Relaxed structures from a DFT study of Ti on Si's site in SiC (P63mc); 4H polytype, quasi-cubic (k) Si site, neutral

They can include metastable forms, forms that only their symmetry keeps from distorting, and reference structures, such as a clean host or a free molecule. Many lattices were held, and may come from another functional.

A supercell with the defect (36 C, 35 Si and 1 Ti atoms), relaxed in r2SCAN:
72
Lattice="9.228 0 0 4.614 7.9917 0 0 0 10.0714" pbc="T T T"
Si 3.09 0 0.001
Si 6.138 0 0
Si 1.545 2.676 0
Si 4.614 2.664 -0.001
Si 7.683 2.676 0.001
Si 3.069 5.315 0.001
Si 6.159 5.316 0
C 3.076 -0.001 1.889
C 6.152 -0.001 1.889
C 4.614 2.664 1.887
C 7.691 2.665 1.889
C 10.765 2.664 1.889
C 6.153 5.328 1.889
C 9.228 5.328 1.884
C 12.303 5.328 1.889
C 0 0 1.976
Si 3.076 1.776 2.518
Si 6.152 1.776 2.518
Si 9.228 1.781 2.531
Si 4.614 4.439 2.518
Si 7.691 4.44 2.517
Si 10.765 4.44 2.517
Si 6.156 7.101 2.531
Si 9.228 7.103 2.517
Si 12.3 7.101 2.531
C 3.076 1.776 4.411
C 6.152 1.776 4.411
C 9.228 1.783 4.425
C 4.614 4.44 4.411
C 7.691 4.441 4.407
C 10.764 4.441 4.407
C 6.158 7.1 4.425
C 9.228 7.102 4.407
C 12.298 7.1 4.425
Si 0 0 5.039
Si 4.614 2.664 5.037
Si 7.689 2.669 5.034
Si 10.767 2.669 5.034
Si 6.155 5.325 5.034
Si 9.228 5.328 5.033
Si 12.3 5.325 5.034
Si 7.694 7.99 5.034
Si 10.762 7.99 5.034
C 0 0 6.944
C 4.614 2.664 6.927
C 7.689 2.671 6.915
C 10.767 2.671 6.915
C 6.157 5.323 6.915
C 9.228 5.328 6.92
C 12.298 5.323 6.915
C 7.697 7.989 6.915
C 10.759 7.989 6.915
Si 1.558 0.9 7.539
Si 7.67 0.9 7.539
Si 9.228 3.552 7.55
Si 4.614 6.192 7.539
Si 7.69 6.216 7.55
Si 10.766 6.216 7.55
Si 4.614 0.887 7.557
Si 3.075 3.553 7.557
Si 6.153 3.552 7.557
C 1.642 0.948 9.402
C 7.586 0.948 9.402
C 9.228 3.552 9.445
C 4.614 6.096 9.402
C 7.69 6.216 9.445
C 10.766 6.216 9.445
C 4.614 0.885 9.45
C 3.073 3.553 9.45
C 6.154 3.553 9.45
Ti 0 0 10.023
Si 9.228 5.328 10.068

A supercell with the defect (128 C, 127 Si and 1 Ti atoms), relaxed in r2SCAN:
256
Lattice="12.304 0 0 6.152 10.6556 0 0 0 20.1428" pbc="T T T"
Si 3.1 0 0.001
Si 1.55 2.684 0.001
Si 4.615 2.665 -0.001
Si 7.688 2.664 -0.001
Si 10.751 2.682 -0.001
Si 6.151 5.326 -0.001
Si 9.228 5.328 0.002
Si 12.303 5.329 0
Si 15.378 5.328 0.002
Si 4.602 7.972 0
Si 7.698 7.97 -0.001
Si 10.767 7.99 0
Si 13.838 7.989 0
Si 12.304 10.653 0.003
Si 15.357 10.654 0
C 3.079 -0.001 1.889
C 9.225 -0.001 1.889
C 1.539 2.667 1.889
C 4.614 2.664 1.888
C 7.69 2.664 1.887
C 10.765 2.666 1.888
C 6.152 5.328 1.887
C 9.229 5.328 1.89
C 12.304 5.328 1.889
C 15.379 5.329 1.89
C 4.612 7.99 1.889
C 7.691 7.989 1.888
C 10.766 7.991 1.889
C 13.841 7.991 1.889
C 12.304 10.654 1.89
C 0.001 0.001 1.972
Si 3.077 1.777 2.52
Si 6.153 1.776 2.519
Si 9.228 1.776 2.519
Si 12.305 1.784 2.529
Si 4.615 4.441 2.519
Si 7.691 4.441 2.519
Si 10.766 4.442 2.521
Si 13.843 4.443 2.522
Si 6.152 7.104 2.519
Si 9.23 7.103 2.521
Si 12.305 7.104 2.52
Si 15.38 7.103 2.522
Si 7.697 9.765 2.529
Si 10.769 9.768 2.522
Si 13.841 9.768 2.522
Si 16.913 9.765 2.528
C 3.078 1.777 4.414
C 6.154 1.778 4.413
C 9.231 1.777 4.414
C 12.306 1.786 4.423
C 4.616 4.442 4.413
C 7.692 4.442 4.413
C 10.768 4.443 4.414
C 13.844 4.443 4.415
C 6.154 7.106 4.414
C 9.231 7.105 4.414
C 12.306 7.105 4.413
C 15.381 7.105 4.415
C 7.699 9.765 4.423
C 10.769 9.769 4.415
C 13.843 9.769 4.415
C 16.913 9.765 4.423
Si 0.001 0.001 5.033
Si 3.079 0 5.04
Si 6.153 0.001 5.037
Si 9.227 0 5.04
Si 1.54 2.667 5.04
Si 4.615 2.665 5.036
Si 7.691 2.665 5.036
Si 10.766 2.667 5.04
Si 3.077 5.329 5.037
Si 6.153 5.329 5.036
Si 9.229 5.329 5.037
Si 12.305 5.329 5.037
Si 4.614 7.991 5.04
Si 7.692 7.991 5.04
Si 10.767 7.992 5.037
Si 13.843 7.992 5.037
C 0 0 6.923
C 3.077 0.001 6.927
C 6.152 0.001 6.925
C 9.227 0.001 6.927
C 1.539 2.665 6.927
C 4.614 2.664 6.924
C 7.69 2.664 6.924
C 10.765 2.665 6.927
C 3.077 5.328 6.925
C 6.152 5.328 6.924
C 9.228 5.328 6.925
C 12.304 5.328 6.924
C 4.614 7.991 6.927
C 7.69 7.991 6.927
C 10.766 7.992 6.924
C 13.842 7.992 6.924
Si 1.537 0.887 7.555
Si 4.614 0.888 7.556
Si 7.689 0.888 7.556
Si 10.766 0.887 7.555
Si 3.076 3.551 7.556
Si 6.151 3.551 7.554
Si 9.227 3.551 7.556
Si 12.303 3.551 7.555
Si 4.614 6.215 7.556
Si 7.689 6.215 7.556
Si 10.765 6.215 7.554
Si 13.842 6.215 7.554
Si 6.151 8.879 7.555
Si 9.227 8.879 7.555
Si 12.303 8.879 7.554
Si 15.379 8.879 7.555
C 1.536 0.886 9.448
C 4.612 0.887 9.449
C 7.688 0.887 9.449
C 10.764 0.886 9.448
C 3.074 3.55 9.449
C 9.226 3.55 9.449
C 6.15 3.55 9.448
C 12.302 3.55 9.448
C 4.612 6.214 9.449
C 7.688 6.214 9.449
C 10.764 6.214 9.447
C 13.84 6.214 9.447
C 6.15 8.878 9.448
C 9.226 8.878 9.448
C 12.302 8.878 9.447
C 15.378 8.878 9.448
Si -0.001 -0.001 10.071
Si 3.075 -0.001 10.071
Si 6.151 -0.001 10.071
Si 9.227 -0.001 10.071
Si 1.537 2.663 10.071
Si 4.613 2.663 10.071
Si 7.689 2.663 10.072
Si 10.765 2.663 10.071
Si 3.075 5.327 10.071
Si 6.151 5.327 10.072
Si 9.227 5.327 10.071
Si 12.303 5.327 10.07
Si 4.613 7.991 10.071
Si 7.689 7.991 10.071
Si 10.765 7.991 10.07
Si 13.841 7.991 10.07
C 0 0 11.959
C 3.076 0 11.959
C 6.152 0 11.957
C 9.228 0 11.959
C 1.538 2.664 11.959
C 4.614 2.664 11.959
C 7.689 2.664 11.959
C 10.766 2.663 11.959
C 3.076 5.327 11.957
C 6.152 5.327 11.959
C 9.227 5.327 11.958
C 12.304 5.328 11.957
C 4.614 7.992 11.959
C 7.69 7.992 11.959
C 10.766 7.991 11.957
C 13.841 7.991 11.957
Si 3.077 1.777 12.588
Si 6.153 1.776 12.589
Si 9.228 1.777 12.588
Si 12.305 1.776 12.589
Si 4.615 4.44 12.589
Si 7.691 4.44 12.589
Si 10.767 4.441 12.587
Si 13.842 4.441 12.587
Si 6.153 7.104 12.588
Si 9.229 7.104 12.587
Si 12.305 7.104 12.587
Si 15.38 7.104 12.587
Si 7.69 9.769 12.589
Si 10.767 9.767 12.587
Si 13.842 9.767 12.587
Si 16.92 9.769 12.589
C 3.079 1.778 14.481
C 6.154 1.777 14.483
C 9.229 1.778 14.481
C 12.306 1.777 14.485
C 4.616 4.442 14.483
C 7.692 4.441 14.483
C 10.768 4.443 14.479
C 13.844 4.444 14.479
C 6.154 7.105 14.481
C 9.232 7.105 14.479
C 12.306 7.105 14.481
C 15.38 7.105 14.479
C 7.691 9.77 14.484
C 10.77 9.768 14.479
C 13.843 9.768 14.479
C 16.921 9.77 14.484
Si 0.001 0.001 15.113
Si 3.081 0 15.1
Si 6.153 0 15.104
Si 9.226 -0.001 15.101
Si 1.54 2.668 15.1
Si 4.615 2.665 15.107
Si 7.691 2.665 15.107
Si 10.766 2.668 15.101
Si 3.076 5.329 15.104
Si 6.153 5.329 15.107
Si 9.23 5.329 15.105
Si 12.305 5.329 15.104
Si 4.612 7.99 15.101
Si 7.693 7.99 15.101
Si 10.768 7.992 15.104
Si 13.842 7.992 15.104
C 0.001 0.001 17.018
C 4.614 2.664 16.995
C 7.691 2.664 16.995
C 10.765 2.671 16.985
C 13.843 2.672 16.984
C 6.152 5.328 16.995
C 9.229 5.328 16.992
C 12.304 5.329 16.992
C 15.379 5.329 16.991
C 7.696 7.987 16.985
C 10.767 7.991 16.992
C 13.841 7.991 16.992
C 16.912 7.987 16.984
C 9.236 10.652 16.984
C 12.304 10.654 16.991
C 15.373 10.652 16.984
Si 1.561 0.901 17.61
Si 4.617 0.886 17.624
Si 7.686 0.886 17.625
Si 10.742 0.899 17.612
Si 3.076 3.555 17.625
Si 6.151 3.551 17.626
Si 9.227 3.554 17.625
Si 12.303 3.552 17.621
Si 4.611 6.213 17.625
Si 7.692 6.213 17.625
Si 10.765 6.215 17.624
Si 13.841 6.215 17.624
Si 6.151 8.853 17.612
Si 9.228 8.878 17.621
Si 12.303 8.879 17.624
Si 15.378 8.878 17.621
C 4.63 0.886 19.519
C 7.672 0.886 19.519
C 10.653 0.947 19.475
C 1.65 0.951 19.475
C 3.082 3.565 19.519
C 6.151 3.551 19.519
C 9.22 3.565 19.519
C 12.302 3.551 19.516
C 4.604 6.201 19.519
C 7.697 6.202 19.519
C 10.765 6.214 19.519
C 13.839 6.214 19.519
C 6.148 8.753 19.475
C 9.227 8.877 19.516
C 12.301 8.877 19.519
C 15.375 8.876 19.516
Ti 0.004 0.003 20.09

A supercell with the defect (36 C, 35 Si and 1 Ti atoms), relaxed in HSE06 with r2SCAN's correction to the forces for the k-mesh:
72
Lattice="9.2062 0 0 4.6031 7.9728 0 0 0 10.0483" pbc="T T T"
Si 4.6 2.655 -0.001
Si 7.661 2.668 0.001
Si 10.745 2.668 0.001
Si 6.141 5.301 0
Si 12.264 5.3 0.001
Si 7.684 7.97 0.001
Si 10.723 7.97 0.001
C 1.534 2.657 1.885
C 4.603 2.657 1.883
C 7.673 2.658 1.885
C 3.068 5.315 1.885
C 6.138 5.315 1.885
C 9.206 5.314 1.88
C 7.672 7.971 1.885
C 10.741 7.971 1.885
C 4.603 7.972 1.968
Si 3.072 1.774 2.513
Si 6.14 1.774 2.512
Si 9.209 1.779 2.526
Si 4.606 4.431 2.512
Si 7.675 4.432 2.512
Si 10.742 4.431 2.512
Si 6.145 7.086 2.526
Si 9.209 7.088 2.512
Si 12.273 7.086 2.526
C 3.075 1.778 4.401
C 6.144 1.778 4.401
C 9.213 1.784 4.414
C 4.61 4.435 4.401
C 7.68 4.436 4.397
C 10.745 4.436 4.397
C 6.15 7.089 4.414
C 9.213 7.091 4.397
C 12.276 7.089 4.414
Si 0.003 0.003 5.026
Si 3.077 0.002 5.022
Si 6.136 0.002 5.022
Si 1.538 2.665 5.022
Si 4.606 2.661 5.025
Si 7.674 2.666 5.022
Si 3.068 5.315 5.022
Si 6.144 5.315 5.022
Si 9.209 5.318 5.022
C 0.001 0 6.926
C 4.604 2.657 6.911
C 7.672 2.664 6.899
C 10.743 2.664 6.9
C 6.144 5.311 6.9
C 9.207 5.315 6.905
C 12.27 5.311 6.899
C 7.679 7.97 6.9
C 10.735 7.97 6.9
Si 1.552 0.895 7.521
Si 4.601 0.882 7.54
Si 7.65 0.895 7.521
Si 3.066 3.542 7.54
Si 6.137 3.542 7.54
Si 9.204 3.541 7.533
Si 4.601 6.176 7.521
Si 7.67 6.199 7.533
Si 10.739 6.199 7.533
C 1.627 0.937 9.382
C 4.597 0.878 9.429
C 7.567 0.938 9.382
C 3.06 3.539 9.429
C 6.133 3.54 9.429
C 9.2 3.539 9.423
C 4.597 6.082 9.382
C 7.666 6.195 9.423
C 10.734 6.196 9.423
Si 9.203 5.313 10.045
Ti 13.807 7.971 10.001

A supercell with the defect (36 C, 35 Si and 1 Ti atoms), relaxed in PBEsol with r2SCAN's correction to the forces for the k-mesh:
72
Lattice="9.2371 0 0 4.6185 7.9995 0 0 0 10.0796" pbc="T T T"
Si 4.615 2.664 0
Si 7.689 2.676 0.002
Si 10.778 2.676 0.002
Si 6.162 5.321 0.002
Si 12.305 5.32 0.002
Si 7.707 7.996 0.002
Si 10.761 7.996 0.002
C 1.539 2.666 1.891
C 4.619 2.666 1.889
C 7.698 2.667 1.891
C 3.078 5.332 1.891
C 6.159 5.332 1.891
C 9.237 5.332 1.886
C 7.699 7.998 1.891
C 10.777 7.998 1.891
C 0 0 1.969
Si 3.082 1.779 2.52
Si 6.16 1.779 2.52
Si 9.24 1.785 2.531
Si 4.621 4.445 2.52
Si 7.701 4.446 2.52
Si 10.779 4.446 2.52
Si 6.165 7.11 2.531
Si 9.24 7.111 2.52
Si 12.314 7.11 2.531
C 3.086 1.784 4.415
C 6.165 1.784 4.415
C 9.244 1.791 4.427
C 4.625 4.45 4.415
C 7.706 4.452 4.411
C 10.781 4.451 4.411
C 6.17 7.114 4.427
C 9.244 7.115 4.411
C 12.317 7.114 4.426
Si 0.003 0.004 5.04
Si 3.087 0.002 5.037
Si 6.157 0.002 5.038
Si 1.544 2.675 5.038
Si 4.622 2.67 5.041
Si 7.7 2.675 5.038
Si 3.079 5.334 5.037
Si 6.165 5.334 5.038
Si 9.24 5.337 5.038
C 0.001 0 6.945
C 4.619 2.666 6.933
C 7.697 2.673 6.922
C 10.778 2.673 6.922
C 6.164 5.329 6.922
C 9.238 5.333 6.927
C 12.311 5.329 6.921
C 7.705 7.997 6.921
C 10.771 7.997 6.922
Si 1.557 0.897 7.545
Si 7.678 0.897 7.545
Si 4.616 6.199 7.545
Si 4.617 0.885 7.564
Si 3.076 3.554 7.564
Si 6.157 3.553 7.564
Si 9.235 3.553 7.557
Si 7.696 6.219 7.557
Si 10.775 6.219 7.557
C 1.632 0.941 9.411
C 7.593 0.939 9.412
C 4.611 6.103 9.411
C 4.613 0.88 9.459
C 3.07 3.551 9.459
C 6.154 3.551 9.459
C 9.231 3.551 9.453
C 7.692 6.216 9.453
C 10.769 6.216 9.453
Ti 13.853 7.997 10.031
Si 9.233 5.331 10.077
